Relaxed surfaces of Cd8Mg2Sb3As17 (C2)

Miller indices refer to the conventional cell with roughly a = 9.5 Å, b = 7.8 Å, c = 23.6 Å, beta = 119.8°. A slab's termination, or an adsorbate's site, needn't be the most stable one. Unless it was free, the lattice is the bulk crystal's, which may come from another functional.

A (22-5) slab (68 As, 32 Cd, 8 Mg and 12 Sb atoms), relaxed in r2SCAN+rVV10 with the first 60 atoms held:
120
Lattice="6.1654 0 0 -0.0679 43.8553 0 0 0 24.3469" pbc="T T F"
Cd 4.787 25.695 10.026
Cd 1.098 34.504 10.045
Cd 3.551 43.109 10.04
Mg 6.089 8.016 10.051
Cd 2.306 16.943 10.061
As 4.662 18.231 10.149
As 0.976 26.986 10.117
As 5.901 0.706 10.233
As 2.178 9.443 10.254
As 3.431 35.819 10.252
As 3.331 5.79 10.53
As 5.88 14.605 10.499
As 2.159 23.343 10.521
As 0.771 40.885 10.547
As 0.897 5.547 10.626
Sb 3.268 14.286 10.563
Sb 5.708 23.053 10.552
Sb 2.005 31.83 10.565
As 4.629 32.114 10.579
Cd 1.365 2.856 10.684
Cd 3.879 11.487 10.748
Cd 0.141 20.275 10.71
Cd 2.637 29.033 10.694
Mg 5.014 37.958 10.697
As 4.511 40.626 10.655
As 3.774 8.014 11.442
As 2.487 25.582 11.438
As 1.22 43.118 11.447
As 0.017 16.838 11.461
As 4.973 34.366 11.484
Cd 4.241 4.827 12.863
Cd 0.553 13.636 12.882
Cd 3.006 22.241 12.876
Mg 5.475 31.003 12.887
Cd 1.693 39.93 12.897
As 0.43 6.118 12.954
As 4.048 41.218 12.985
As 2.885 14.951 13.089
As 5.287 23.693 13.07
As 1.565 32.43 13.09
As 5.267 37.592 13.335
Sb 5.163 2.185 13.388
As 1.613 2.474 13.357
Sb 1.46 10.962 13.402
As 4.083 11.246 13.416
As 0.225 20.016 13.383
As 2.717 28.777 13.366
Sb 2.655 37.274 13.4
Cd 2.091 8.165 13.53
Mg 4.468 17.09 13.533
As 3.965 19.758 13.491
Cd 0.751 25.843 13.52
As 0.283 28.534 13.462
Cd 5.693 43.262 13.547
Cd 3.266 34.475 13.584
As 1.941 4.714 14.275
As 4.427 13.498 14.321
As 0.674 22.25 14.283
As 3.161 31.001 14.278
As 5.569 39.825 14.298
As 1.681 3.833 6.872
As 0.436 21.463 6.896
As 5.259 38.962 6.912
As 2.858 30.165 6.973
As 4.094 12.839 7.204
Sb 0.285 0.147 7.689
As 2.899 0.309 7.686
Sb 2.758 8.908 7.698
As 5.358 9.102 7.688
As 1.483 17.899 7.676
As 3.954 26.591 7.657
Sb 3.927 35.242 7.703
As 0.373 35.452 7.665
As 5.23 17.76 7.791
As 1.53 26.404 7.79
Cd 5.551 3.106 7.875
Cd 2.312 6.133 7.863
Cd 4.342 20.551 7.858
Cd 1.02 23.809 7.873
Mg 0.685 29.003 7.852
Cd 3.543 32.479 7.908
Cd 2.964 38.216 7.871
Cd 5.886 41.262 7.895
Cd 1.851 11.814 7.99
Mg 4.898 15.177 8.086
As 3.027 2.611 8.546
As 1.778 20.191 8.535
As 4.251 28.875 8.535
As 5.496 11.375 8.616
As 0.468 37.739 8.564
Mg 4.934 10.055 15.643
Cd 2.451 1.355 15.678
Sb 2.251 16.393 15.727
Mg 3.437 40.241 15.732
Cd 1.068 19.103 15.788
Sb 4.762 25.239 15.848
Cd 3.555 27.903 15.772
As 6.008 29.001 15.846
Cd 6.04 36.758 15.809
Cd 5.932 5.106 15.882
As 3.534 20.168 15.889
Cd 4.676 22.48 15.939
Sb 1.094 34.059 15.865
As 3.714 42.875 15.868
As 4.773 2.779 15.996
As 0.032 7.706 15.969
Cd 2.223 13.645 15.988
Cd 1.071 31.284 15.971
As 2.29 37.916 15.978
As 1.052 11.36 16.063
As 4.783 16.587 16.21
As 1.106 25.425 16.319
As 3.577 34.28 16.437
As 2.28 7.793 16.552
As 5.889 43.05 16.645
As 2.76 10.043 17.131
As 0.264 1.475 17.18
As 5.048 18.793 17.195
As 1.371 27.672 17.189
As 3.853 36.548 17.235

A (10-2) slab (51 As, 24 Cd, 6 Mg and 9 Sb atoms), relaxed in r2SCAN+rVV10 with the first 42 atoms held:
90
Lattice="7.8568 0 0 0 21.7968 0 0 0 28.808" pbc="T T F"
Cd 3.932 4.909 11.636
Sb 4.191 7.766 11.719
Cd 3.959 10.627 11.748
As 5.834 16.755 11.668
As 7.372 18.661 11.723
As 5.896 20.601 11.877
As 1.968 21.403 12.453
As 3.444 1.546 12.607
Cd 0.031 9.58 12.582
Sb 0.263 12.441 12.611
As 1.906 3.452 12.662
Cd 0.004 15.298 12.694
As 5.844 4.295 13.42
As 7.385 6.191 13.488
Mg 3.928 14.43 13.468
As 4.297 17.119 13.53
Cd 3.911 19.824 13.552
As 5.895 8.126 13.692
As 2.022 8.949 14.271
Sb 0.246 0 14.404
Cd 7.848 2.835 14.444
As 3.502 10.898 14.404
Cd 7.848 18.962 14.364
As 2.022 12.848 14.537
As 5.895 13.671 15.116
Cd 3.911 1.973 15.256
As 4.297 4.678 15.278
Mg 3.928 7.367 15.34
As 7.385 15.605 15.32
As 5.844 17.502 15.388
Cd 0.004 6.498 16.114
As 1.906 18.345 16.146
Sb 0.263 9.356 16.197
Cd 0.031 12.217 16.226
As 3.444 20.251 16.201
As 1.968 0.394 16.355
As 5.896 1.196 16.931
As 7.372 3.136 17.085
As 5.834 5.042 17.14
Cd 3.959 11.17 17.06
Sb 4.191 14.031 17.089
Cd 3.932 16.888 17.172
As 1.942 15.374 7.136
As 3.742 17.088 7.204
Sb 4.721 10.926 7.631
Cd 3.278 13.298 8.093
As 2.857 19.282 8.056
Cd 3.527 8.663 8.687
As 1.859 2.754 8.845
As 3.469 4.587 8.884
As 0.499 15.694 9.059
Sb 4.978 20.498 9.28
As 2.251 6.469 9.637
Cd 4.277 16.822 9.64
Cd 0.986 18.373 9.568
As 5.95 7.448 9.702
Mg 7.65 13.218 9.673
Cd 3.439 0.936 9.865
As 7.516 9.289 9.948
As 5.948 11.208 9.971
As 1.999 12.062 10.613
As 0.403 3.199 10.73
Mg 7.758 5.892 10.836
As 3.532 13.974 10.871
As 2.016 15.889 11.025
Cd 7.577 0.753 11.299
Cd 7.577 21.043 17.509
As 2.016 5.908 17.783
As 3.532 7.823 17.937
Mg 7.758 15.905 17.972
As 0.403 18.597 18.078
As 1.999 9.735 18.195
As 5.948 10.589 18.837
As 7.516 12.508 18.86
Cd 3.439 20.86 18.943
Mg 7.65 8.579 19.135
As 5.95 14.349 19.106
Cd 0.986 3.423 19.24
Cd 4.277 4.975 19.168
As 2.251 15.328 19.171
Sb 4.978 1.299 19.528
As 0.499 6.102 19.75
As 3.469 17.21 19.924
As 1.859 19.043 19.963
Cd 3.527 13.134 20.121
Cd 3.278 8.499 20.715
As 2.857 2.515 20.752
Sb 4.721 10.871 21.177
As 3.742 4.709 21.604
As 1.942 6.423 21.672

A (110) slab (34 As, 16 Cd, 4 Mg and 6 Sb atoms), relaxed in r2SCAN+rVV10 with the first 25 atoms held:
60
Lattice="6.1654 0 0 2.8643 21.8555 0 0 0 25.7207" pbc="T T F"
As 0.43 1.141 11.034
As 3.774 3.565 11.114
As 2.178 5.423 11.137
As 5.821 14.246 11.068
As 2.993 16.69 11.13
As 7.606 18.576 11.144
As 4.806 21.071 11.128
As 5.587 7.938 11.171
As 4.045 9.843 11.177
As 7.342 12.334 11.163
Cd 2.091 2.325 12.8
Cd 3.879 6.658 12.839
Cd 7.465 15.437 12.821
Mg 5.627 11.182 12.903
Cd 3.07 19.919 12.881
Sb 1.46 4.536 14.518
Sb 3.268 8.907 14.515
Sb 6.868 17.654 14.504
As 5.903 0.149 14.583
As 5.124 13.239 14.602
As 2.172 0.396 14.667
As 4.083 4.743 14.712
As 5.88 9.192 14.673
As 7.55 13.506 14.688
As 3.318 17.894 14.668
Cd 0.654 0.172 8.036
Mg 5.892 13.189 8.39
Sb 4.469 10.716 8.727
Sb 8.023 19.524 8.702
Sb 2.695 6.504 8.756
As 3.419 2.545 8.926
As 2.658 15.65 8.943
As 1.008 2.484 9.018
As 5.256 6.949 8.958
As 7.115 11.066 9.012
As 6.428 15.552 8.97
As 4.489 19.81 8.994
Cd 4.211 0.181 9.884
Cd 3.386 13.247 9.96
Mg 5.975 4.721 10.083
Cd 1.796 8.734 10.148
Cd 5.315 17.581 10.33
Mg 4.963 2.422 15.512
Cd 6.905 7.03 15.674
Cd 4.386 15.595 15.676
Cd 5.718 19.878 15.702
Cd 2.12 11.183 15.825
As 4.546 12.018 16.711
As 8.107 20.838 16.695
As 2.726 1.616 16.789
As 4.643 5.919 16.842
As 1.966 14.81 16.751
As 0.934 3.244 16.886
As 6.112 10.165 16.929
As 6.508 16.611 16.92
As 3.47 18.903 16.914
As 3.083 7.861 16.997
Cd 2.214 5.321 17.648
Cd 4.174 21.589 17.775
Cd 6.326 13.417 17.86

A (115) slab (68 As, 32 Cd, 8 Mg and 12 Sb atoms), relaxed in r2SCAN+rVV10 with the first 60 atoms held:
120
Lattice="6.1654 0 0 2.4953 42.9699 0 0 0 24.5678" pbc="T T F"
Cd 5.324 8.476 10.092
Mg 5.106 25.651 10.085
Cd 2.099 17.101 10.217
Cd 4.802 42.852 10.241
As 2.993 7.084 10.299
As 5.965 15.687 10.303
As 2.792 24.274 10.278
As 5.763 32.831 10.322
Cd 8.054 34.276 10.257
As 2.512 41.45 10.333
As 5.124 2.199 10.615
Sb 1.862 10.891 10.57
As 4.92 19.417 10.616
Sb 1.636 28.066 10.577
Sb 4.604 36.662 10.576
Cd 1.3 5.025 10.736
Cd 7.274 22.228 10.721
Cd 4.056 30.767 10.725
As 1.189 19.546 10.843
As 1.385 2.342 10.856
As 4.477 10.963 10.852
Cd 4.229 13.663 10.854
As 4.26 28.092 10.86
As 7.216 36.77 10.882
Mg 6.963 39.435 10.874
As 4.454 17.192 11.508
As 7.361 25.651 11.526
As 7.157 42.945 11.528
As 1.44 8.488 11.557
As 4.221 34.255 11.588
Cd 4.165 3.157 12.987
Mg 3.947 20.332 12.979
Cd 0.94 11.782 13.112
Cd 3.642 37.533 13.136
As 1.833 1.765 13.193
As 4.806 10.368 13.198
As 1.632 18.955 13.173
As 4.604 27.513 13.217
Cd 6.895 28.957 13.152
As 7.518 36.131 13.228
Sb 0.702 5.572 13.465
As 3.761 14.098 13.51
Sb 6.642 22.748 13.472
Sb 3.445 31.343 13.47
As 6.46 39.85 13.51
Cd 6.115 16.909 13.616
Cd 2.897 25.449 13.62
Cd 2.636 42.676 13.631
As 3.318 5.644 13.747
Cd 3.07 8.344 13.749
As 6.195 14.228 13.737
As 3.101 22.774 13.755
As 6.057 31.452 13.777
Mg 5.804 34.116 13.769
As 2.721 39.993 13.75
As 3.295 11.874 14.403
As 6.202 20.332 14.421
As 5.998 37.627 14.423
As 0.281 3.169 14.452
As 3.062 28.937 14.483
As 4.064 12.488 7.015
As 7.021 21.124 7.001
As 3.852 29.663 7.009
As 1.115 3.876 7.05
As 6.823 38.303 7.051
Sb 2.981 16.264 7.631
Sb 2.754 33.459 7.641
As 6.235 7.587 7.726
As 6.007 24.806 7.722
Sb 5.719 42.039 7.656
Cd 3.354 4.877 7.884
As 5.596 16.268 7.95
Cd 3.126 22.034 7.908
As 2.273 24.837 7.925
Cd 3.061 27.375 7.9
Mg 6.021 30.833 7.89
Cd 2.905 39.25 7.943
As 2.494 7.649 7.954
Cd 3.319 10.177 7.956
Cd 6.317 13.352 7.99
As 5.357 33.467 7.973
Cd 6.249 35.967 8.02
As 8.329 42.073 7.983
Cd 6.257 18.851 8.055
Mg 0.403 1.655 8.24
As 5.908 5.276 8.539
As 5.673 22.508 8.544
As 2.697 13.805 8.591
As 2.439 30.977 8.553
As 5.433 39.587 8.641
Mg 2.791 14.906 15.866
Cd 5.562 40.724 15.903
Mg 5.134 28.511 15.98
As 1.866 0.171 16.124
Cd 2.42 2.758 16.077
As 3.658 5.066 16.138
Cd 6.03 6.414 16.053
Cd 5.336 11.349 16.099
As 6.584 13.642 16.137
As 1.612 17.296 16.147
Cd 2.115 19.881 16.08
As 3.419 22.161 16.146
Cd 5.775 23.549 16.066
Cd 2.542 32.182 16.058
Cd 8.036 37.154 16.13
As 3.141 39.44 16.141
As 4.599 25.944 16.206
As 6.368 30.847 16.179
As 7.504 34.584 16.243
As 4.775 8.782 16.255
As 2.522 8.683 16.804
Sb 5.652 0.185 16.923
As 5.273 34.501 16.852
Sb 5.399 17.321 16.956
Sb 2.237 25.869 17.019
As 2.1 6.405 17.441
As 4.916 14.836 17.425
As 4.806 32.225 17.42
As 1.811 23.359 17.517
As 7.689 40.657 17.473

A (31-5) slab (68 As, 32 Cd, 8 Mg and 12 Sb atoms), relaxed in r2SCAN+rVV10 with the first 60 atoms held:
120
Lattice="12.7072 0 0 2.6937 20.8941 0 0 0 24.6429" pbc="T T F"
As 9.849 0.615 10.097
As 5.229 4.789 10.144
As 13.509 8.96 10.14
As 8.927 13.188 10.078
As 4.279 17.336 10.18
Cd 3.08 2.064 10.816
As 9.236 4.357 10.776
Cd 11.295 6.101 10.769
Cd 6.759 10.267 10.825
Mg 2.167 14.615 10.828
As 8.304 16.905 10.818
Cd 10.341 18.65 10.806
As 1.088 0.192 10.904
As 4.702 8.514 10.922
As 12.928 12.749 10.901
As 10.92 2.597 11.038
As 6.397 6.748 11.026
As 5.448 19.306 11.048
As 1.884 10.956 11.064
As 9.995 15.157 11.07
Sb 7.515 0.555 11.312
As 3.092 4.746 11.337
Sb 11.149 8.914 11.32
Sb 6.606 13.092 11.317
As 14.859 17.274 11.377
Cd 6.91 3.318 11.63
Mg 2.391 7.354 11.614
Cd 10.565 11.707 11.64
Cd 14.155 19.903 11.614
Cd 5.979 15.869 11.676
As 4.428 1.153 12.985
As 12.516 5.327 13.033
As 8.089 9.498 13.028
As 3.507 13.725 12.967
As 11.566 17.874 13.068
Cd 10.367 2.602 13.705
As 3.816 4.894 13.664
Cd 5.875 6.639 13.658
Cd 14.046 10.805 13.713
Mg 9.454 15.153 13.716
As 2.884 17.443 13.707
Cd 4.921 19.188 13.695
As 8.375 0.73 13.793
As 11.989 9.051 13.811
As 7.508 13.286 13.789
As 5.5 3.135 13.927
As 0.977 7.286 13.914
As 12.734 19.844 13.936
As 9.171 11.493 13.953
As 4.574 15.695 13.959
Sb 2.094 1.092 14.2
As 10.379 5.283 14.226
Sb 5.729 9.452 14.208
Sb 13.893 13.629 14.205
As 9.438 17.812 14.265
Cd 1.49 3.856 14.519
Mg 9.678 7.892 14.503
Cd 5.145 12.244 14.529
Cd 8.734 20.441 14.502
Cd 13.266 16.407 14.564
As 10.651 4.196 7.135
As 1.746 12.518 7.128
As 5.322 20.812 7.098
As 6.307 8.346 7.165
As 9.71 16.82 7.184
As 3.714 1.945 7.729
As 2.776 14.577 7.699
As 11.887 6.129 7.904
As 7.43 10.314 7.958
As 10.961 18.746 7.994
Sb 0.328 0.045 8.323
As 2.082 3.472 8.345
Sb 3.974 8.411 8.323
Sb 12.139 12.61 8.325
Cd 8.025 1.718 8.409
As 8.576 4.254 8.395
Cd 3.434 5.704 8.36
As 10.244 7.721 8.417
Cd 11.714 9.889 8.357
As 5.816 11.966 8.393
As 13.846 16.034 8.436
As 7.637 16.799 8.44
Cd 2.465 18.26 8.401
Mg 7.154 14.241 8.516
As 9.321 20.37 8.456
Cd 12.204 2.763 8.67
Mg 7.723 6.798 8.721
Cd 11.252 15.343 8.698
Cd 6.813 19.36 8.717
Cd 3.306 11.173 8.783
As 11.655 1.745 15.962
As 7.059 5.896 15.961
As 2.655 10.077 15.989
As 10.737 14.294 15.95
As 6.098 18.471 16.005
Mg 3.31 16.106 16.356
Cd 4.225 3.529 16.538
Cd 12.423 7.66 16.526
As 11.131 5.342 16.568
Cd 7.712 11.876 16.582
As 10.196 17.875 16.604
Cd 11.358 20.247 16.563
Cd 3.142 20.532 16.613
As 2.996 1.185 16.71
Cd 8.6 3.884 16.658
Mg 4.329 8.112 16.724
As 6.667 9.455 16.724
Cd 12.31 12.285 16.724
As 2.111 13.744 16.707
Cd 7.667 16.48 16.718
As 12.9 3.678 16.827
As 8.399 7.754 16.829
As 3.851 12.05 16.846
As 7.421 20.376 16.836
As 11.97 16.218 16.867
As 5.14 5.758 17.489
As 4.15 18.323 17.49
Sb 8.761 14.159 17.745
Sb 9.699 1.613 17.772
Sb 13.38 9.943 17.768

A (11-2) slab (34 As, 16 Cd, 4 Mg and 6 Sb atoms), relaxed in r2SCAN+rVV10 with the first 23 atoms held:
60
Lattice="6.1654 0 0 0.5457 21.0599 0 0 0 26.4893" pbc="T T F"
Sb 0.157 0.042 10.945
As 1.59 3.997 11.045
As 1.176 14.82 11.01
Cd 3.25 5.948 11.891
Cd 1.712 11.456 11.986
Sb 2.619 8.736 12.141
As 3.101 2.428 12.164
As 5.243 9.016 12.193
As 4.045 12.731 12.368
Mg 5.627 14.791 13.096
Cd 4.165 19.983 13.139
As 1.385 17.711 13.342
As 5.587 11.125 13.393
As 5.124 17.441 13.414
As 5.901 0.337 13.527
Cd 1.365 2.406 14.263
Mg 6.089 7.604 14.33
As 3.331 5.334 14.505
As 1.833 19.803 14.535
As 0.897 5.081 14.567
As 2.178 8.991 14.723
Cd 3.879 10.95 15.489
Cd 2.306 16.449 15.542
As 1.705 20.133 7.112
As 2.644 16.62 7.287
As 6.336 16.5 7.382
Mg 1.314 14.355 8.024
Cd 5.609 19.262 8.077
As 3.505 7.571 8.241
Cd 1.728 1.228 8.446
As 4.549 4.012 8.455
As 2.127 3.805 8.65
As 3.038 18.694 8.59
Mg 1.32 6.38 9.105
Cd 4.181 9.627 9.621
Cd 3.534 15.355 9.634
As 4.864 6.113 9.695
Sb 4.39 12.469 9.753
As 0.824 12.644 9.785
As 5.907 16.482 9.854
Cd 5.346 2.754 10.607
Cd 1.511 18.355 10.787
As 2.776 0.34 10.973
As 6.026 14.065 15.605
As 3.793 7.408 15.714
Sb 3.397 13.762 15.744
As 4.721 17.564 15.84
Cd 5.831 19.848 16.211
Sb 5.417 1.534 16.514
Cd 4.208 4.177 16.785
As 1.745 1.65 17.027
As 0.483 5.275 16.993
As 6.29 16.099 16.957
Cd 1.71 7.533 17.485
Sb 1.881 10.269 17.809
As 2.013 3.779 18.145
Cd 0.757 13.018 18.05
As 3.12 14.17 18.334
As 4.359 10.35 18.382
As 4.637 12.539 19.272

A (111) slab (51 As, 24 Cd, 6 Mg and 9 Sb atoms), relaxed in r2SCAN+rVV10 with the first 56 atoms held:
90
Lattice="6.1654 0 0 -2.1418 24.5914 0 0 0 32.463" pbc="T T F"
As 0.03 22.263 11.469
As 2.993 14.342 11.799
Cd 0.94 19.812 12.068
Mg -0.538 8.574 12.248
As 1.44 16.173 12.248
Sb 1.46 1.734 12.281
As 4.083 1.891 12.518
As -1.36 18.605 12.81
Mg 2.788 23.963 12.984
Cd 1.3 12.732 13.154
As 3.295 20.5 13.164
Sb 3.268 5.988 13.29
As -0.285 6.227 13.51
As 0.473 22.839 13.803
Cd 0.553 3.732 14.133
Cd 3.07 17.078 14.249
As 1.019 0.051 14.256
As 5.124 10.182 14.378
As 1.385 10.421 14.523
As 4.427 2.489 14.871
Cd 2.306 7.961 15.139
Cd -1.21 21.243 15.157
As 2.885 4.341 15.317
Sb 0.702 14.499 15.304
As 3.318 14.695 15.519
As 0.017 6.768 15.88
Cd 4.165 12.143 16.019
Cd 2.72 0.858 16.198
As 4.662 8.65 16.23
As 2.602 18.713 16.388
As -1.129 18.934 16.527
As 1.833 11.013 16.857
Cd -0.219 16.482 17.126
Mg 4.468 5.245 17.306
As 0.281 12.844 17.306
Sb -1.842 22.997 17.339
As 0.782 23.153 17.577
As 3.646 15.276 17.868
Mg 1.629 20.634 18.042
Cd 0.141 9.403 18.212
As 2.135 17.171 18.222
Sb 2.109 2.658 18.348
As 4.721 2.898 18.568
As -0.686 19.51 18.861
Cd 5.559 0.403 19.191
Cd 1.91 13.749 19.307
As 3.883 21.313 19.314
As 3.965 6.852 19.436
As 0.225 7.092 19.581
As 1.126 23.751 19.929
Cd 1.147 4.632 20.197
Cd 3.796 17.913 20.215
As 1.726 1.012 20.375
Sb -0.457 11.17 20.362
As 2.159 11.366 20.577
As 5.023 3.439 20.938
Sb 4.377 9.023 8.104
Mg -0.204 11.462 8.347
As 0.886 9.194 8.397
As 5.452 5.675 9.445
As 0.215 13.667 9.444
As 2.613 13.804 9.436
Cd 3.375 11.245 9.841
Cd 1.558 6.792 9.965
Sb 1.938 17.562 10.034
Cd 3.116 20.149 10.042
As 4.069 7.544 10.272
As 4.579 17.915 10.426
As 1.17 10.011 10.764
As -0.38 11.916 11.187
Cd -0.865 15.43 11.168
Cd 4.811 4.143 11.411
As 3.828 22.165 11.415
Cd 3.239 8.876 21.041
Cd -0.214 21.789 20.975
As 3.458 5.259 21.265
As 1.324 15.325 21.491
As 3.77 15.681 21.672
As 0.796 7.949 21.866
Cd 4.52 13.103 22.007
As -0.723 19.538 22.246
As -0.832 9.623 22.478
Cd 5.511 6.008 22.599
Sb 3.054 19.987 22.873
As 2.318 11.826 22.995
Mg 0.475 17.309 23.039
As 0.729 13.697 23.263
As 4.261 16.454 24.001
Cd 2.931 14.325 24.465
As 2.528 18.055 24.508

A (11-1) slab (34 As, 16 Cd, 4 Mg and 6 Sb atoms), relaxed in r2SCAN+rVV10 with the first 24 atoms held:
60
Lattice="6.1654 0 0 1.705 20.5894 0 0 0 27.8604" pbc="T T F"
Sb 4.428 12.174 12.021
As 7.04 12.49 12.094
As 7.606 20.119 12.149
Cd 3.25 5.374 12.192
Cd 3.466 14.801 12.661
As 2.993 18.303 12.658
Sb 2.619 7.973 13.231
As 5.821 15.937 13.273
Cd 1.365 1.301 13.448
As 5.243 8.226 13.361
Cd 1.712 10.623 13.863
As 1.176 14.126 13.893
As 0.897 3.775 14.507
As 3.331 4.036 14.52
As 4.045 11.735 14.595
Cd 7.465 17.566 14.629
Mg 6.089 6.261 15.004
As 5.587 9.903 15.116
Sb 6.868 20.162 15.633
As 3.318 20.438 15.724
As 2.178 7.477 15.778
Mg 5.627 13.5 15.883
Cd 4.241 2.195 16.246
As 3.774 5.684 16.27
Sb 4.125 8.38 7.185
As 6.668 8.814 7.213
As 5.524 12.239 8.113
Cd 1.665 2.022 8.265
As 4.601 4.573 8.456
As 2.187 4.504 8.583
Cd 3.273 11.025 8.716
Mg 1.074 6.929 8.959
As 6.865 10.434 9.08
Sb 1.87 20.323 9.522
As 2.805 0.122 9.683
As 3.498 7.982 9.716
Cd 5.337 2.496 9.998
Mg 6.094 13.904 10.042
As 5.04 6.118 10.316
As 1.562 3.771 10.893
As 6.382 16.38 10.921
As 2.62 16.645 10.867
Cd 5.277 9.559 11.06
As 3.088 1.883 11.414
Cd 5.344 18.821 11.512
Cd 3.396 9.601 16.835
As 1.345 16.157 16.839
As 0.351 3.314 16.884
Cd 2.46 13.635 16.967
As 5.049 15.857 17.002
As 1.806 1.431 17.596
Cd 4.209 18.447 17.566
Cd 2.643 4.071 17.881
As 6.317 12.14 18.093
As 6.505 19.609 18.228
Sb 3.719 11.689 18.624
As 1.852 17.762 18.628
As 4.973 15.644 19.437
Cd 2.368 15.063 19.652
As 6.277 13.682 19.989

A (11-1) slab (34 As, 16 Cd, 4 Mg and 6 Sb atoms), relaxed in r2SCAN+rVV10 with the first 24 atoms held:
60
Lattice="6.1654 0 0 1.705 20.5894 0 0 0 27.8604" pbc="T T F"
Sb 4.428 12.174 12.021
As 7.04 12.49 12.094
As 7.606 20.119 12.149
Cd 3.25 5.374 12.192
Cd 3.466 14.801 12.661
As 2.993 18.303 12.658
Sb 2.619 7.973 13.231
As 5.821 15.937 13.273
Cd 1.365 1.301 13.448
As 5.243 8.226 13.361
Cd 1.712 10.623 13.863
As 1.176 14.126 13.893
As 0.897 3.775 14.507
As 3.331 4.036 14.52
As 4.045 11.735 14.595
Cd 7.465 17.566 14.629
Mg 6.089 6.261 15.004
As 5.587 9.903 15.116
Sb 6.868 20.162 15.633
As 3.318 20.438 15.724
As 2.178 7.477 15.778
Mg 5.627 13.5 15.883
Cd 4.241 2.195 16.246
As 3.774 5.684 16.27
Sb 4.459 7.465 7.213
As 6.773 8.679 7.194
As 5.409 12.168 8.098
Cd 1.797 2.015 8.213
As 2.22 4.545 8.486
As 4.668 4.724 8.474
As 6.806 10.359 9.006
Cd 3.209 11.112 9.012
Mg 1.184 6.957 9.115
Sb 1.893 20.342 9.503
As 2.831 0.116 9.669
As 3.584 8.008 9.651
Mg 6.05 13.867 10.023
Cd 5.437 2.482 10.063
As 5.094 6.165 10.435
As 1.617 3.826 10.796
As 6.386 16.354 10.91
As 2.623 16.643 10.859
Cd 5.352 9.572 11.085
As 3.109 1.916 11.364
Cd 5.358 18.785 11.536
Cd 3.346 9.628 16.849
As 1.407 16.186 16.841
As 0.351 3.319 16.875
Cd 2.397 13.626 16.929
As 5.119 15.87 16.986
As 1.804 1.434 17.589
Cd 4.243 18.426 17.633
Cd 2.652 4.058 17.888
As 6.328 12.097 18.08
As 6.533 19.617 18.219
Sb 3.723 11.738 18.575
As 1.879 17.768 18.649
As 5.046 15.642 19.42
Cd 2.541 14.873 19.609
As 6.39 13.675 19.957

A (20-3) slab (51 As, 24 Cd, 6 Mg and 9 Sb atoms), relaxed in r2SCAN+rVV10 with the first 37 atoms held:
90
Lattice="7.8568 0 0 3.9284 20.6975 0 0 0 28.5912" pbc="T T F"
As 3.456 15.621 11.492
Cd 3.959 12.116 11.644
Sb 0.246 1.166 11.938
As 5.844 5.572 11.906
As 9.772 17.457 11.969
Cd 7.888 10.913 12.231
As 7.385 7.409 12.383
Cd 7.848 3.925 12.59
Sb 8.12 13.701 12.879
As 5.834 18.116 12.892
As 5.895 9.253 13.001
Cd 3.911 2.908 13.196
As 7.372 19.965 13.357
Cd 7.861 16.472 13.578
As 2.022 9.932 13.744
As 4.297 5.544 13.803
As 1.968 1.128 13.927
Mg 3.928 15.457 14.146
As 3.502 11.806 14.296
Mg 3.928 8.156 14.445
As 5.896 1.787 14.664
As 9.878 13.681 14.847
As 4.297 18.069 14.788
Cd 7.861 7.141 15.013
As 7.372 3.648 15.234
Cd 7.839 0.007 15.395
As 5.895 14.359 15.59
As 5.834 5.496 15.7
Sb 8.12 9.912 15.712
Cd 7.848 19.687 16.001
As 7.385 16.204 16.208
Cd 7.888 12.699 16.36
As 1.915 6.155 16.622
Sb 4.174 1.749 16.654
As 5.844 18.04 16.685
Cd 3.959 11.497 16.947
As 3.456 7.992 17.099
Sb 5.891 1.547 6.84
As 2.172 5.231 7.151
Sb 4.452 13.215 7.632
As 3.748 7.08 7.67
Cd 3.904 3.304 7.844
As 9.581 17.965 8.039
Cd 7.804 2.657 8.491
Cd 2.395 11.479 8.603
As 6.26 9.466 8.728
As 3.853 19.065 8.681
As 9.689 20.413 8.713
Cd 3.538 15.616 8.788
As 8.502 5.129 9.046
As 2.48 8.683 9.047
As 7.589 11.303 9.588
Mg 7.959 7.674 9.78
As 1.917 1.256 9.875
As 5.871 13.104 9.89
Cd 4.158 6.249 10.07
Mg 7.615 14.99 10.112
As 8.236 17.51 10.077
As 3.46 3.03 10.549
Cd 7.611 20.102 10.645
Sb 4.486 9.54 10.653
As 9.835 13.767 10.864
As 1.994 4.917 11.076
Cd 3.898 19.111 11.312
Cd 3.894 4.524 17.566
As 9.795 18.744 17.607
As 1.987 9.853 17.74
Sb 4.308 14.273 17.658
Cd 7.902 3.437 17.911
As 11.331 20.597 17.96
Cd 3.841 16.991 18.231
Mg 7.587 8.584 18.442
As 5.925 1.739 18.625
As 8.248 6.06 18.557
As 5.942 10.618 18.578
Mg 7.892 16.08 18.939
As 7.586 12.421 18.995
Cd 3.604 0.46 19.46
As 1.747 2.251 19.643
As 6.092 14.224 19.643
As 8.443 18.707 19.662
Cd 3.261 8.147 19.934
As 10.226 15.351 20.145
As 3.325 4.142 20.181
As 1.797 6.013 20.548
Cd 3.631 12.94 20.46
Cd 7.89 0.311 20.605
Sb 4.686 10.401 20.902
As 3.661 17.024 21.164
As 10.13 18.99 21.414
